Relaxed surfaces of Sr2P7Br (P213)

Miller indices refer to the conventional cell with roughly a = 9.9 Å. A slab's termination, or an adsorbate's site, needn't be the most stable one. Unless it was free, the lattice is the bulk crystal's, which may come from another functional.

A (110) slab (8 Br, 56 P and 16 Sr atoms), relaxed in r2SCAN with the first 28 atoms held:
80
Lattice="9.8923 0 0 0 13.9898 0 0 0 28.7373" pbc="T T F"
P 7.221 1.3 11.989
P 0.352 3.497 12.122
P 2.151 4.724 12.193
Sr 4.086 2.282 12.62
Br 5.899 4.845 12.62
P 9.54 9.994 12.62
Sr 1.467 12.567 12.62
P 6.053 13.515 12.815
P 8.785 6.8 13.095
P 0.565 8.145 13.315
P 6.946 8.101 13.446
P 7.741 10.065 13.846
Sr 3.479 6.995 14.042
Br 3.993 10.492 13.968
Sr 8.425 3.497 14.695
Br 8.939 0 14.77
P 2.795 0.427 14.891
P 2 2.392 15.292
P 5.511 2.348 15.423
P 3.839 3.692 15.643
P 1.107 10.967 15.923
P 4.594 0.498 16.117
Br 0.953 5.647 16.117
Sr 9.032 8.211 16.117
Sr 6.413 11.915 16.117
P 7.097 5.769 16.544
P 5.299 6.995 16.616
P 2.275 9.192 16.748
Br 0.093 12.906 7.312
P 2.646 7.533 7.738
Br 8.358 7.092 7.876
Sr 8.453 10.317 7.903
P 1.913 9.497 8.162
P 5.376 9.523 8.315
P 3.686 10.831 8.528
P 1.116 3.938 8.896
P 4.435 7.662 8.968
Sr 9.041 1.114 9.152
P 5.262 0.021 9.558
Sr 6.408 5.318 9.636
P 7.063 12.766 9.559
P 2.295 2.176 9.742
P 6.154 1.919 10.203
P 9.34 4.164 10.242
P 2.937 4.31 10.208
Sr 0.852 7.033 10.195
P 2.539 10.006 10.329
P 8.717 9.366 10.728
P 3.645 8.233 10.939
Sr 5.712 10.491 11.333
P 7.608 7.646 11.35
P 4.392 13.325 11.449
P 1.186 1.561 11.489
P 7.886 13.154 11.507
P 6.132 8.931 17.248
P 2.94 11.328 17.23
P 9.338 11.157 17.288
Sr 0.766 0.002 17.405
P 2.662 2.846 17.387
P 8.592 2.259 17.799
P 3.771 1.126 18.01
P 7.485 0.486 18.408
Sr 5.798 3.459 18.542
P 7.883 6.182 18.53
P 4.394 6.328 18.495
P 1.208 8.573 18.534
P 7.241 8.316 18.995
Sr 1.462 5.174 19.101
P 0.315 10.471 19.18
P 2.117 11.716 19.178
Sr 4.094 9.378 19.585
P 9.381 2.83 19.769
P 6.062 6.554 19.842
P 8.632 13.651 20.209
P 0.43 0.97 20.422
P 6.86 0.995 20.575
Sr 3.507 0.175 20.835
Br 3.412 3.4 20.862
P 7.592 2.96 20.999
Br 5.039 11.576 21.425

A (100) slab (8 Br, 56 P and 16 Sr atoms), relaxed in r2SCAN with the first 48 atoms held:
80
Lattice="9.8923 0 0 0 9.8923 0 0 0 36.1312" pbc="T T F"
Sr 6.413 8.425 12.114
P 1.107 7.617 12.646
P 0.565 3.777 12.798
P 6.946 3.839 12.922
P 2.946 8.785 13.317
P 9.327 8.723 13.441
P 8.785 2.671 13.593
Sr 3.479 3.479 14.125
P 2.151 0.565 14.424
P 2.275 6.946 14.485
Br 5.899 0.953 14.639
Sr 9.032 5.806 14.733
P 6.115 7.097 15.027
P 0.352 9.54 15.24
P 5.299 5.299 15.945
P 1.169 7.741 16.158
Br 0.953 3.993 16.546
Sr 4.086 9.032 16.452
P 7.221 7.893 16.7
P 7.097 4.381 16.761
Sr 8.425 1.467 17.06
P 3.839 2.275 17.592
P 4.381 6.115 17.744
P 7.893 6.053 17.868
P 2 1.107 18.264
P 5.511 1.169 18.387
P 6.053 7.221 18.539
Sr 1.467 6.413 19.071
P 2.671 2.946 19.431
P 2.795 9.327 19.37
Br 8.939 8.939 19.586
Sr 5.806 4.086 19.679
P 8.723 2.795 19.974
P 4.594 0.352 20.186
P 9.54 4.594 20.891
P 3.777 2.151 21.104
Sr 0.86 0.86 21.398
Br 3.993 5.899 21.492
P 7.617 2 21.646
P 7.741 5.511 21.707
Sr 6.413 8.425 22.006
P 1.107 7.617 22.538
P 0.565 3.777 22.69
P 6.946 3.839 22.814
P 2.946 8.785 23.21
P 9.327 8.723 23.334
P 8.785 2.671 23.485
Sr 3.479 3.479 24.018
P 3.938 2.335 7.632
P 2.042 1.268 8.186
P 5.568 1.194 8.415
P 2.765 9.465 9.295
P 2.687 3.062 9.452
Sr 1.462 6.735 9.722
Sr 5.812 3.901 9.812
Br 8.8 8.449 9.847
P 8.707 2.79 10.035
P 4.576 0.41 10.183
P 9.521 4.564 10.995
Br 4.21 6.289 10.993
P 3.698 2.192 11.164
Sr 0.846 0.864 11.378
P 7.635 1.998 11.74
P 7.725 5.499 11.803
P 2.168 0.552 24.328
P 2.257 6.944 24.391
Sr 9.046 5.81 24.753
P 6.194 7.138 24.967
Br 5.682 1.343 25.138
P 0.372 9.51 25.136
P 5.316 5.356 25.948
P 1.186 7.736 26.096
Br 1.092 3.503 26.284
Sr 4.08 8.848 26.319
Sr 8.431 1.789 26.41
P 7.205 8.008 26.679
P 7.127 4.519 26.836
P 4.324 6.141 27.716
P 7.85 6.214 27.945
P 5.954 7.281 28.499

A (210) slab (12 Br, 84 P and 24 Sr atoms), relaxed in r2SCAN with the first 52 atoms held:
120
Lattice="9.8923 0 0 0 22.1198 0 0 0 29.5243" pbc="T T F"
P 0.352 0.158 12.077
Br 0.953 9.781 12.124
Sr 4.086 20.966 12.166
P 2.151 1.298 12.533
P 3.777 4.881 12.515
P 2.671 6.732 12.478
P 7.617 4.328 12.622
P 8.723 6.179 12.585
P 7.097 9.762 12.567
Sr 9.032 12.213 12.935
Br 5.899 1.279 12.976
P 5.299 10.902 13.023
Br 8.939 18.122 13.483
Sr 5.806 7.02 13.609
P 1.107 14.89 13.622
P 2.795 18.488 13.734
P 2.275 12.945 13.844
P 8.785 2.983 14.045
Sr 6.413 15.727 14.106
P 6.115 12.527 14.222
Sr 8.425 21.464 14.519
P 9.54 6.163 14.605
P 7.893 9.52 14.558
P 4.381 9.658 14.558
P 0.565 4.189 14.679
P 2 20.226 14.735
P 6.946 4.106 14.789
P 5.511 20.143 14.846
P 4.594 18.169 14.92
Sr 3.479 2.868 15.006
P 9.327 14.673 14.967
P 2.946 14.812 14.966
P 1.169 11.804 15.303
Sr 1.467 8.604 15.418
P 3.839 21.349 15.479
P 7.221 11.387 15.681
P 7.741 5.843 15.79
P 6.053 9.442 15.903
Sr 0.86 17.311 15.916
Br 3.993 6.21 16.041
Br 0.953 0.933 16.548
P 0.352 13.429 16.501
Sr 4.086 12.118 16.59
P 3.777 18.152 16.939
P 2.671 20.004 16.902
P 7.097 0.914 16.991
P 2.151 14.57 16.957
P 7.617 17.6 17.046
P 8.723 19.451 17.009
P 5.299 2.054 17.447
Sr 9.032 3.366 17.359
Br 5.899 14.551 17.4
P 8.409 14.682 7.928
P 7.288 12.873 8.105
Br 1.038 18.301 8.108
P 7.013 18.52 8.094
P 5.229 19.703 8.528
Sr 9.146 20.681 8.672
P 1.163 1.487 9.131
Sr 5.811 15.842 9.126
Br 8.472 4.952 9.189
P 2.808 5.244 9.227
P 8.426 11.535 9.52
P 2.314 21.666 9.473
P 6.148 21.303 9.726
P 9.256 14.714 9.94
P 0.247 12.721 10.079
P 7.795 18.231 10.095
P 4.298 18.486 10.103
P 2.047 6.956 10.242
Sr 6.499 2.542 10.266
Sr 8.574 7.995 10.253
P 6.622 12.696 10.299
P 5.525 6.953 10.406
P 9.366 1.328 10.459
P 2.957 1.468 10.517
P 4.584 4.973 10.45
Br 3.352 14.779 10.655
P 3.832 8.103 11.012
Sr 3.087 11.739 10.976
Sr 1.142 17.338 10.961
P 1.198 20.6 10.998
P 7.192 20.159 11.227
P 7.507 14.428 11.269
Sr 0.881 4.069 11.377
P 5.966 18.244 11.444
P 1.02 6.088 18.08
Sr 5.827 20.262 18.147
P 2.245 4.173 18.297
P 2.561 9.904 18.255
P 6.144 3.732 18.526
Sr 8.033 12.593 18.549
P 8.778 16.228 18.513
Sr 6.088 6.994 18.564
Br 8.298 9.552 18.869
P 7.903 0.744 19.007
P 4.42 0.884 19.065
P 0.578 17.378 19.119
P 9.531 19.359 19.074
P 1.676 11.636 19.225
Sr 3.628 16.337 19.271
P 6.994 17.376 19.283
Sr 1.553 21.789 19.259
P 9.244 5.846 19.421
P 2.849 6.1 19.429
P 5.193 11.611 19.446
P 4.31 9.618 19.584
P 1.201 3.028 19.798
P 3.48 12.797 20.004
P 7.26 2.666 20.051
P 7.754 19.088 20.297
Br 3.525 19.38 20.335
P 6.109 0.725 20.393
Sr 0.864 8.49 20.399
Sr 4.2 3.651 20.852
P 0.283 4.629 20.996
P 2.067 5.811 21.43
Br 5.985 6.03 21.417
P 2.342 11.458 21.42
P 3.463 9.649 21.596

A (111) slab (8 Br, 56 P and 16 Sr atoms), relaxed in r2SCAN with the first 32 atoms held:
80
Lattice="13.9898 0 0 6.9949 12.1155 0 0 0 27.1406" pbc="T T F"
P 12.069 0.307 11.666
P 1.226 1.51 11.666
P 7.69 10.299 11.666
Sr 12.774 3.336 12.435
Sr 18.703 9.394 12.435
Sr 10.492 11.5 12.435
Sr 13.99 8.077 13.245
P 6.364 0.912 13.411
P 10.018 5.055 13.411
P 4.603 6.148 13.411
P 4.619 2.174 13.544
P 9.798 2.913 13.544
Br 15.338 4.817 13.481
P 6.568 7.028 13.544
Br 10.492 8.54 13.481
Br 16.139 10.874 13.481
P 12.689 0.203 13.729
P 0.826 1.025 13.729
P 7.47 10.888 13.729
Sr 6.995 4.038 14.42
P 11.793 5.532 14.76
P 17.292 7.447 14.76
P 12.884 11.252 14.76
P 7.19 0.841 15.535
P 12.413 3.621 15.546
P 4.128 5.469 15.535
P 9.667 5.806 15.535
P 18.637 8.94 15.546
P 10.919 11.67 15.546
P 3.996 1.732 15.583
P 10.492 2.595 15.583
P 6.496 7.789 15.583
P 13.284 4.806 7.79
P 17.175 9.101 7.79
P 11.51 10.323 7.79
P 11.631 6.168 7.859
P 16.822 6.989 7.859
P 13.516 11.074 7.859
Sr 13.99 8.077 8.824
P 12.775 3.09 9.125
P 18.916 9.519 9.125
P 10.278 11.622 9.125
P 4.654 0.94 9.948
P 10.849 3.56 9.948
P 14.164 4.771 9.898
P 10.995 5.748 9.886
P 17.504 6.648 9.886
P 5.482 7.616 9.948
P 11.04 9.579 9.898
P 16.765 9.881 9.898
P 13.47 11.835 9.886
P 0 0 10.631
Sr 9.055 1.143 10.95
Sr 3.457 3.702 10.95
Sr 8.472 7.271 10.95
P 12.84 6.061 11.05
P 16.31 8.089 11.05
P 12.819 10.08 11.05
Br 6.995 4.038 11.247
Sr 15.321 3.134 16.028
Sr 9.044 9.396 16.028
Sr 17.605 11.701 16.028
P 13.99 8.077 16.561
P 5.828 2.077 16.698
P 9.277 4.009 16.698
P 5.88 6.03 16.698
Br 0 0 17.176
P 14.547 6.202 17.571
P 12.088 8.532 17.571
P 15.335 9.497 17.571
Sr 11.516 5.541 18.086
Sr 17.422 7.203 18.086
Sr 13.03 11.487 18.086
Sr 6.995 4.038 18.882
P 14.37 6.815 19.641
P 12.707 8.379 19.641
P 14.892 9.037 19.641
Br 7.783 1.213 19.739
Br 4.154 4.769 19.739
Br 9.048 6.134 19.739

A (310) slab (16 Br, 112 P and 32 Sr atoms), relaxed in r2SCAN with the first 70 atoms held:
160
Lattice="9.8923 0 0 0 31.2821 0 0 0 29.5113" pbc="T T F"
Br 3.993 13.474 12.051
P 1.169 19.117 12.111
P 7.097 8.097 12.243
P 9.327 22.005 12.185
P 2.946 22.142 12.204
P 6.053 16.693 12.371
P 7.221 18.65 12.427
P 4.594 25.471 12.632
P 8.785 1.178 12.747
P 2 27.534 12.741
Sr 8.425 28.79 12.701
P 5.511 27.436 12.838
Sr 5.806 5.236 12.886
P 5.299 9.162 12.855
Sr 9.032 10.472 12.953
Sr 4.086 19.246 13.43
P 0.565 2.282 13.545
P 0.352 20.556 13.528
Sr 0.86 24.482 13.497
P 6.946 2.184 13.643
P 3.839 28.54 13.636
Sr 3.479 0.928 13.682
P 9.54 4.247 13.751
P 2.275 11.068 13.956
P 1.107 13.024 14.012
P 2.151 21.621 14.14
P 7.893 7.576 14.179
P 4.381 7.713 14.199
P 6.115 10.601 14.272
Br 8.939 16.244 14.332
Sr 6.413 13.785 14.61
P 2.795 16.571 14.632
Br 5.899 21.539 14.576
P 3.777 25.17 14.629
P 7.617 24.608 14.657
P 7.741 3.762 14.879
Sr 1.467 6.548 14.902
P 8.723 26.446 14.882
P 2.671 27.008 14.855
Br 0.953 30.077 14.935
Br 3.993 4.09 15.179
P 1.169 9.732 15.24
P 9.327 12.62 15.313
P 2.946 12.757 15.332
P 7.097 29.995 15.371
P 6.053 7.309 15.5
P 7.221 9.266 15.555
P 4.594 16.087 15.761
Sr 8.425 19.405 15.829
P 2 18.15 15.869
P 8.785 23.075 15.875
P 5.511 18.051 15.966
Sr 5.806 27.134 16.014
P 5.299 31.059 15.983
Sr 9.032 1.088 16.081
Sr 4.086 9.861 16.558
Sr 0.86 15.097 16.625
P 0.352 11.172 16.656
P 0.565 24.179 16.673
P 3.839 19.156 16.764
Sr 3.479 22.825 16.81
P 6.946 24.081 16.771
P 9.54 26.144 16.879
P 2.275 1.683 17.085
P 1.107 3.64 17.14
P 2.151 12.236 17.268
P 7.893 29.474 17.308
P 4.381 29.611 17.327
P 6.115 1.216 17.4
Br 8.939 6.859 17.46
P 1.275 0.512 7.625
P 2.33 29.813 7.679
Br 8.536 4.036 8.207
P 2.831 4.345 8.192
P 7.481 11.947 8.311
P 8.608 13.757 8.428
P 9.473 0.206 8.912
Sr 6.694 1.604 8.895
P 1.181 28.523 8.94
P 3.083 0.278 9.022
Br 1.079 17.253 9.077
P 7.055 17.439 9.087
P 4.624 3.909 9.346
P 2.059 5.852 9.478
P 8.607 10.389 9.484
P 5.542 5.866 9.682
P 5.258 18.531 9.683
Sr 8.632 6.775 9.771
Sr 5.957 14.616 9.834
Sr 9.127 19.546 9.874
Sr 1.005 2.714 10.158
P 0.434 11.452 10.233
Sr 3.892 28.671 10.334
P 0.406 30.023 10.309
P 3.823 6.877 10.447
P 9.472 13.452 10.406
P 6.819 11.434 10.464
P 2.289 20.452 10.829
P 1.105 22.402 10.866
Br 6.298 30.545 10.912
P 7.868 16.918 11.03
P 2.209 31.133 10.959
Sr 3.127 10.266 11.056
P 4.368 17.083 11.068
P 6.153 19.97 11.082
Br 8.362 25.637 11.332
P 3.817 3.477 11.358
P 2.792 25.958 11.477
P 7.649 2.711 11.566
P 2.671 5.273 11.658
P 7.735 12.989 11.677
P 8.768 4.526 11.761
Sr 1.24 15.926 11.813
Br 0.904 8.145 11.943
Sr 6.511 23.136 12.057
Sr 1.565 28.479 17.454
Br 5.85 12.189 17.568
Sr 6.187 4.407 17.698
P 2.788 7.345 17.835
P 3.822 15.808 17.751
P 7.617 15.06 17.853
P 2.703 17.622 17.945
P 7.738 25.657 18.034
P 8.763 16.857 18.154
Br 3.416 25.978 18.179
P 1.207 0.364 18.429
P 9.314 3.25 18.443
P 2.922 3.415 18.481
Sr 8.073 10.067 18.456
P 7.155 20.482 18.553
Br 1.352 21.071 18.599
P 6.051 29.214 18.646
P 7.235 31.163 18.682
P 1.873 8.9 19.047
P 4.526 6.882 19.105
P 8.769 13.456 19.064
P 5.353 21.593 19.202
Sr 8.838 22.944 19.178
P 5.38 8.882 19.279
Sr 5.951 17.619 19.354
Sr 4.181 0.787 19.638
Sr 1.011 5.717 19.677
Sr 3.686 13.558 19.74
P 0.312 1.802 19.828
P 0.596 14.467 19.83
P 3.661 9.944 20.027
P 7.005 14.481 20.033
P 9.57 16.425 20.165
P 2.109 2.895 20.424
Br 6.025 3.08 20.434
P 8.029 20.055 20.489
Sr 1.748 18.729 20.616
P 4.527 20.127 20.6
P 6.127 23.093 20.571
P 3.662 6.577 21.083
P 2.535 8.386 21.201
P 7.777 15.989 21.319
Br 3.59 16.297 21.304
P 7.277 21.802 21.832
P 6.221 19.822 21.886
